Relaxed structures: Pm-3n Nb3Pt(111) on Fm-3m Co2MnSn(111)

1 cell of Nb3Pt(111) on 3 of Co2MnSn(111), with [10-1] along [1-21]; the film is strained by −0.4% and −0.4% in the plane and +0.7% along its normal. The learned potential PET-MAD placed the film on the substrate, for up to three pairs of terminations. DFT then relaxed up to 6 Å on each side of the interface, with the rest of the substrate held and the rest of the film rigid, and the same atoms of each slab alone.

The interface (24 Co, 12 Mn, 24 Nb, 8 Pt and 12 Sn atoms), relaxed in r2SCAN+rVV10:
80
Lattice="0 7.2694 0 -6.2955 -3.6347 0 0 0 38.4" pbc="T T F"
Sn -4.197 -2.423 6.896
Sn -2.099 1.212 6.896
Sn 0 4.846 6.896
Co -2.099 -1.212 7.753
Co -4.197 2.423 7.753
Co 0 2.423 7.753
Mn -4.197 0 8.61
Mn 0 0 8.61
Mn -2.099 3.635 8.61
Co -4.197 -2.423 9.466
Co -2.099 1.212 9.466
Co 0 4.846 9.466
Sn -2.099 -1.212 10.323
Sn -4.197 2.423 10.323
Sn 0 2.423 10.323
Co -4.197 0 11.18
Co 0 0 11.18
Co -2.099 3.635 11.18
Mn -4.197 -2.423 12.037
Mn -2.099 1.212 12.037
Mn 0 4.846 12.037
Co -2.099 -1.212 12.893
Co -4.197 2.423 12.893
Co 0 2.423 12.893
Sn -4.197 0 13.75
Sn 0 0 13.75
Sn -2.099 3.635 13.75
Co -4.199 -2.423 14.612
Co -2.099 1.213 14.611
Co -0.002 4.848 14.611
Mn -6.295 -1.205 15.468
Mn -2.107 -1.211 15.469
Mn -4.196 2.419 15.469
Co -0.002 0.001 16.315
Co -2.101 3.636 16.323
Co -4.199 0.002 16.354
Sn -4.217 -2.406 17.165
Sn -6.278 1.219 17.165
Sn -2.106 1.192 17.165
Co -4.171 2.422 18.162
Co -0.016 2.453 18.162
Co -2.12 6.035 18.163
Mn -0.004 0.002 18.818
Mn -2.103 3.637 18.765
Mn -4.2 0.002 19.165
Co -4.334 -2.406 19.762
Co -2.049 1.091 19.762
Co -6.221 1.321 19.762
Nb -0.379 2.605 20.671
Nb -3.858 2.659 20.672
Nb -2.071 5.644 20.674
Pt -0.003 0.003 21.514
Nb -4.169 -1.782 22.284
Nb -5.761 0.87 22.28
Nb -2.67 0.921 22.282
Pt -2.103 3.638 22.934
Nb -1.57 -0.906 23.715
Nb -0.011 1.819 23.713
Nb -4.725 2.737 23.716
Pt -4.201 0.005 24.53
Nb -2.105 1.822 25.221
Nb -3.673 4.55 25.217
Nb -0.526 4.544 25.217
Pt -0.002 0.003 25.994
Nb -5.783 -0.917 26.702
Nb -2.61 -0.909 26.701
Nb -4.206 1.836 26.705
Pt -2.101 3.638 27.473
Nb -1.567 0.954 28.217
Nb -4.692 4.514 28.218
Nb -0.047 5.449 28.219
Pt -4.203 0.002 28.822
Nb -3.674 2.62 29.704
Nb -0.434 2.785 29.697
Nb -2.196 5.512 29.697
Pt 0 0.003 30.358
Nb -4.369 -1.768 31.089
Nb -2.581 0.75 31.089
Nb -5.661 1.033 31.092
Pt -2.097 3.646 31.564

The strained slab of Pm-3n Nb3Pt(111) alone (24 Nb and 8 Pt atoms), relaxed in r2SCAN+rVV10:
32
Lattice="0 7.2694 0 -6.2955 -3.6347 0 0 0 24" pbc="T T F"
Nb -0.797 2.536 6.678
Nb -3.681 3.047 6.664
Nb -1.804 5.29 6.67
Pt -6.29 3.62 7.264
Nb -4.135 -1.81 7.939
Nb -5.777 0.843 7.934
Nb -2.672 0.945 7.933
Pt -2.095 3.629 8.92
Nb -6.292 -1.814 9.446
Nb -4.712 2.719 9.445
Nb -1.574 6.353 9.443
Pt -4.191 -0.007 10.229
Nb -2.097 1.765 10.966
Nb -3.707 4.561 10.962
Nb -0.481 4.56 10.962
Pt -6.291 3.629 11.736
Nb -5.776 -0.927 12.444
Nb -2.603 -0.918 12.443
Nb -4.199 1.827 12.448
Pt -2.094 3.629 13.215
Nb -1.559 0.945 13.959
Nb -4.685 4.505 13.96
Nb -0.04 5.439 13.961
Pt -4.196 -0.007 14.565
Nb -3.667 2.611 15.447
Nb -0.427 2.776 15.439
Nb -2.189 5.503 15.439
Pt -6.289 3.628 16.1
Nb -4.362 -1.777 16.832
Nb -2.574 0.741 16.831
Nb -5.654 1.024 16.835
Pt -2.09 3.637 17.306

The interface (24 Co, 12 Mn, 24 Nb, 8 Pt and 12 Sn atoms), relaxed in r2SCAN+rVV10:
80
Lattice="0 7.2694 0 -6.2955 -3.6347 0 0 0 38.4" pbc="T T F"
Sn -4.197 -2.423 7
Sn -2.099 1.212 7
Sn 0 4.846 7
Co -2.099 -1.212 7.857
Co -4.197 2.423 7.857
Co 0 2.423 7.857
Mn -4.197 0 8.714
Mn 0 0 8.714
Mn -2.099 3.635 8.714
Co -4.197 -2.423 9.57
Co -2.099 1.212 9.57
Co 0 4.846 9.57
Sn -2.099 -1.212 10.427
Sn -4.197 2.423 10.427
Sn 0 2.423 10.427
Co -4.197 0 11.284
Co 0 0 11.284
Co -2.099 3.635 11.284
Mn -4.197 -2.423 12.141
Mn -2.099 1.212 12.141
Mn 0 4.846 12.141
Co -2.099 -1.212 12.997
Co -4.197 2.423 12.997
Co 0 2.423 12.997
Sn -4.197 0 13.854
Sn 0 0 13.854
Sn -2.099 3.635 13.854
Co -4.197 -2.422 14.725
Co -2.1 1.214 14.725
Co -0.002 4.846 14.725
Mn -6.29 -1.219 15.579
Mn -2.097 -1.201 15.579
Mn -4.209 2.422 15.579
Co -2.1 3.636 16.349
Co -4.199 0.001 16.451
Co -0.003 0.001 16.453
Sn -4.191 -2.405 17.294
Sn -6.287 1.197 17.294
Sn -2.121 1.212 17.293
Co -6.288 -1.253 18.301
Co -2.07 -1.179 18.3
Co -4.243 2.437 18.302
Mn -2.101 3.637 18.688
Mn -0.005 0.001 18.951
Mn -4.2 0.001 19.054
Co -4.083 -2.353 19.934
Co -2.219 1.282 19.934
Co -0.003 4.713 19.935
Nb -6.219 -1.715 20.962
Nb -1.704 -0.885 20.965
Nb -4.679 2.609 20.963
Pt -2.102 3.638 21.04
Pt -4.202 0.002 21.813
Nb -2.059 1.705 22.72
Nb -3.798 4.566 22.72
Nb -0.452 4.641 22.721
Pt -0.003 0.003 23.321
Nb -5.766 -0.903 24.103
Nb -2.633 -0.898 24.104
Nb -4.205 1.812 24.103
Pt -2.104 3.636 24.908
Nb -4.728 -2.718 25.623
Nb -1.578 0.906 25.624
Nb -0.001 5.457 25.625
Pt -4.2 0.005 26.389
Nb -3.7 2.713 27.104
Nb -0.499 2.72 27.099
Nb -2.107 5.488 27.105
Pt -0.003 0.006 27.845
Nb -4.24 -1.823 28.637
Nb -2.591 0.884 28.635
Nb -5.767 0.955 28.634
Pt -2.103 3.636 29.151
Nb -0.095 1.794 30.144
Nb -4.709 2.831 30.145
Nb -1.5 6.298 30.149
Pt -4.199 0.009 30.787
Nb -2.357 1.931 31.398
Nb -0.497 4.278 31.4
Nb -3.454 4.714 31.397

The strained slab of Pm-3n Nb3Pt(111) alone (24 Nb and 8 Pt atoms), relaxed in r2SCAN+rVV10:
32
Lattice="0 7.2694 0 -6.2955 -3.6347 0 0 0 24" pbc="T T F"
Pt -2.09 3.639 6.678
Nb -6.102 -1.885 7.155
Nb -1.601 -0.699 7.151
Nb -4.881 2.601 7.154
Pt -4.193 0.002 7.861
Nb -2.018 1.76 8.528
Nb -3.758 4.511 8.53
Nb -0.51 4.647 8.531
Pt -6.291 -3.626 9.395
Nb -5.78 -0.891 10.014
Nb -2.623 -0.918 10.011
Nb -4.177 1.829 10.011
Pt -2.093 3.64 10.77
Nb -4.694 -2.707 11.528
Nb -1.589 0.925 11.531
Nb -6.291 1.799 11.531
Pt -4.191 0.006 12.292
Nb -3.691 2.714 13.006
Nb -0.49 2.722 13.002
Nb -2.098 5.49 13.008
Pt -6.29 -3.627 13.748
Nb -4.231 -1.822 14.54
Nb -2.582 0.886 14.538
Nb -5.758 0.957 14.537
Pt -2.094 3.637 15.054
Nb -0.087 1.796 16.047
Nb -4.7 2.833 16.048
Nb -1.491 6.299 16.052
Pt -4.191 0.01 16.689
Nb -2.348 1.933 17.301
Nb -0.488 4.279 17.303
Nb -3.445 4.716 17.3
